Relaxed crystal structures

Cr2P2O7 (C2/c), relaxed in r2SCAN+U:
{"group": "C2/c", "cell": {"a": 7.219, "b": 8.359, "c": 9.418, "beta": 110.34}, "sites": [["Cr", "8f", 0.9726, 0.3137, 0.5086], ["P", "8f", 0.1856, 0.0168, 0.2104], ["O", "4e", 0, 0.0815, 0.25], ["O", "8f", 0.3575, 0.0044, 0.3635], ["O", "8f", 0.224, 0.1501, 0.1147], ["O", "8f", 0.1427, 0.858, 0.1333]]}

CaCrP2O7 (P21/c), relaxed in r2SCAN+U:
{"group": "P2_1/n", "cell": {"a": 5.265, "b": 8.218, "c": 12.391, "beta": 90.88}, "sites": [["Ca", "4e", 0.2849, 0.3154, 0.2739], ["Cr", "4e", 0.7897, 0.1378, 0.1079], ["P", "4e", 0.753, 0.5272, 0.1659], ["P", "4e", 0.3052, 0.2072, 0.982], ["O", "4e", 0.7401, 0.6043, 0.0477], ["O", "4e", 0.6571, 0.3544, 0.1547], ["O", "4e", 0.9352, 0.1216, 0.2647], ["O", "4e", 0.4761, 0.0413, 0.2919], ["O", "4e", 0.2187, 0.1926, 0.0968], ["O", "4e", 0.1374, 0.1091, 0.9031], ["O", "4e", 0.5868, 0.1688, 0.9645]]}

CaCrP2O7 (Cc), relaxed in r2SCAN+U:
{"group": "Cc", "cell": {"a": 6.915, "b": 8.858, "c": 9.143, "beta": 105.09}, "sites": [["Cr", "4a", 0.975, 0.3053, 0.508], ["Ca", "4a", -0.0144, 0.3087, 1.0118], ["P", "4a", 0.1961, 0.0011, 0.207], ["P", "4a", 0.7858, 0.0191, 0.2926], ["O", "4a", -0.0114, 0.0466, 0.2428], ["O", "4a", 0.3504, 0.984, 0.3589], ["O", "4a", 0.6231, 0.0244, 0.1431], ["O", "4a", 0.2317, 0.1384, 0.1194], ["O", "4a", 0.7696, 0.1532, 0.3939], ["O", "4a", 0.1782, 0.8561, 0.1142], ["O", "4a", 0.7928, 0.8687, 0.3691]]}

Ca10Cr4O17(PO4)2 (P1), relaxed in r2SCAN+U:
{"group": "P1", "cell": {"a": 6.956, "b": 9.511, "c": 9.54, "alpha": 60.21, "beta": 88.4, "gamma": 88.9}, "sites": [["Ca", "1a", 0, 0, 0], ["Ca", "1a", 0.0023, 0.7731, 0.776], ["Ca", "1a", 0.228, 0.1315, 0.2931], ["Ca", "1a", 0.2362, 0.4142, 0.6997], ["Ca", "1a", 0.4651, 0.523, 0.9853], ["Ca", "1a", 0.4926, 0.7669, 0.266], ["Ca", "1a", 0.5064, 0.0637, 0.7194], ["Ca", "1a", 0.7391, 0.077, 0.3322], ["Ca", "1a", 0.7431, 0.4506, 0.6673], ["Ca", "1a", 0.9603, 0.5458, 0.2249], ["Cr", "1a", 0.0035, 0.174, 0.6183], ["Cr", "1a", 0.0048, 0.7417, 0.4048], ["Cr", "1a", 0.4659, 0.3953, 0.3561], ["Cr", "1a", 0.4929, 0.7949, 0.6199], ["P", "1a", 0.5043, 0.1323, 0.0295], ["P", "1a", 0.9623, 0.3978, 0.9734], ["O", "1a", 0.003, 0.9468, 0.2976], ["O", "1a", 0.0313, 0.0724, 0.5159], ["O", "1a", 0.0332, 0.6439, 0.6075], ["O", "1a", 0.1563, 0.4883, 0.9267], ["O", "1a", 0.1788, 0.6785, 0.3227], ["O", "1a", 0.1991, 0.1439, 0.7351], ["O", "1a", 0.2651, 0.4014, 0.2587], ["O", "1a", 0.3206, 0.0291, 0.0808], ["O", "1a", 0.3599, 0.821, 0.7583], ["O", "1a", 0.4365, 0.9001, 0.4197], ["O", "1a", 0.4703, 0.4393, 0.5068], ["O", "1a", 0.4827, 0.592, 0.6943], ["O", "1a", 0.5007, 0.2377, 0.1123], ["O", "1a", 0.5164, 0.2413, 0.8451], ["O", "1a", 0.5381, 0.1971, 0.4404], ["O", "1a", 0.6026, 0.5421, 0.2022], ["O", "1a", 0.6738, 0.0118, 0.0989], ["O", "1a", 0.7065, 0.8727, 0.6215], ["O", "1a", 0.7856, 0.6783, 0.3836], ["O", "1a", 0.7962, 0.5216, 0.9061], ["O", "1a", 0.8199, 0.089, 0.7532], ["O", "1a", 0.9436, 0.2936, 0.1587], ["O", "1a", 0.9625, 0.2953, 0.8883], ["O", "1a", 0.967, 0.3761, 0.5228], ["O", "1a", 0.9919, 0.7699, 0.0036]]}

CaCrP2O7 (P21/c), relaxed in r2SCAN+U:
{"group": "P2_1/c", "cell": {"a": 7.244, "b": 8.256, "c": 9.89, "beta": 110.98}, "sites": [["Ca", "4e", 0.2622, 0.4941, 0.2622], ["Cr", "4e", 0.2418, 0.0102, 0.2392], ["P", "4e", 0.055, 0.2332, 0.4477], ["P", "4e", 0.6354, 0.2467, 0.4543], ["O", "4e", 0.8365, 0.1801, 0.4389], ["O", "4e", 0.0844, 0.1004, 0.3511], ["O", "4e", 0.1898, 0.2267, 0.6035], ["O", "4e", 0.035, 0.4009, 0.3785], ["O", "4e", 0.4951, 0.1178, 0.3674], ["O", "4e", 0.6676, 0.2594, 0.6126], ["O", "4e", 0.5965, 0.4131, 0.3794]]}

Ca7Cr4O16(PO4)2 (P1), relaxed in r2SCAN+U:
{"group": "P1", "cell": {"a": 8.906, "b": 9.078, "c": 8.929, "alpha": 111.22, "beta": 113.46, "gamma": 104.88}, "sites": [["Ca", "1a", 0.13, 0.13, 0.13], ["Ca", "1a", 0.5485, 0.0686, 0.4209], ["Ca", "1a", 0.4432, 0.5267, 0.1111], ["Ca", "1a", 0.029, 0.3548, 0.5869], ["Ca", "1a", 0.5827, 0.0033, 0.8647], ["Ca", "1a", 0.8451, 0.4573, 0.0347], ["Ca", "1a", -0.0052, 0.7988, 0.5551], ["P", "1a", 0.624, 0.346, 0.2552], ["P", "1a", 0.851, 0.0862, 0.7541], ["Cr", "1a", 0.2381, 0.5676, 0.4337], ["Cr", "1a", 0.3568, 0.1806, 0.6438], ["Cr", "1a", 0.756, 0.8536, 0.1847], ["Cr", "1a", 0.1125, 0.7011, 0.9331], ["O", "1a", 0.414, 0.2775, 0.1704], ["O", "1a", 0.711, 0.2823, 0.3896], ["O", "1a", 0.7113, 0.5516, 0.3553], ["O", "1a", 0.6543, 0.279, 0.0889], ["O", "1a", 0.8747, 0.1954, 0.6614], ["O", "1a", -0.1037, 0.2071, 0.9583], ["O", "1a", 0.9806, 1.0014, 0.7855], ["O", "1a", 0.6434, -0.0502, 0.6268], ["O", "1a", 0.1323, 0.3597, 0.3814], ["O", "1a", 0.3425, 0.5706, 0.3227], ["O", "1a", 0.3767, 0.698, 0.6645], ["O", "1a", 0.0771, 0.6305, 0.3561], ["O", "1a", 0.2663, 0.1074, 0.416], ["O", "1a", 0.304, 0.3302, 0.7506], ["O", "1a", 0.5797, 0.2631, 0.7309], ["O", "1a", 0.3018, 0.013, 0.6775], ["O", "1a", 0.5778, 0.8543, 0.2004], ["O", "1a", 0.9379, -0.0378, 0.401], ["O", "1a", 0.7961, 0.9482, 1.0693], ["O", "1a", 0.702, 0.6408, 0.0798], ["O", "1a", 0.187, 0.5612, 0.9662], ["O", "1a", 0.2616, 0.9129, 0.0952], ["O", "1a", 0.9267, 0.6572, 0.9361], ["O", "1a", 0.0618, 0.6525, 0.7159]]}
